Relaxed crystal structures

Ca2AsCl (I41/amd), relaxed in r2SCAN+rVV10:
{"group": "I4_1/amd", "origin": 1, "cell": {"a": 5.814, "c": 12.182}, "sites": [["Ca", "8e", 0, 0, 0.235], ["As", "4a", 0, 0, 0], ["Cl", "4b", 0, 0, 0.5]]}

Ca2BiI (I41/amd), relaxed in r2SCAN+rVV10:
{"group": "I4_1/amd", "origin": 1, "cell": {"a": 6.407, "c": 13.416}, "sites": [["Ca", "8e", 0, 0, 0.2316], ["Bi", "4a", 0, 0, 0], ["I", "4b", 0, 0, 0.5]]}

Ca2BiI (Fd-3m), relaxed in r2SCAN:
{"group": "Fd-3m", "origin": 2, "cell": {"a": 13.204}, "sites": [["Ca", "32e", 0.2637, 0.2637, 0.2637], ["Bi", "16d", 0.5, 0.5, 0.5], ["I", "16c", 0, 0, 0]]}

Ca2BiI (P63/mmc), relaxed in r2SCAN+rVV10:
{"group": "P6_3/mmc", "cell": {"a": 4.635, "c": 15.159}, "sites": [["Ca", "4f", "1/3", "2/3", 0.1046], ["Bi", "2a", 0, 0, 0], ["I", "2d", "1/3", "2/3", 0.75]]}

Ca2BiI (C2/m), relaxed in r2SCAN+rVV10:
{"group": "C2/m", "cell": {"a": 8.097, "b": 13.65, "c": 8.017, "beta": 110.94}, "sites": [["Ca", "4i", 0.204, 0, 0.7348], ["Ca", "8j", 0.2301, 0.1669, 0.2611], ["Bi", "2a", 0, 0, 0], ["Bi", "4h", 0, 0.1767, 0.5], ["I", "2d", 0, 0.5, 0.5], ["I", "4g", 0, 0.3437, 0]]}
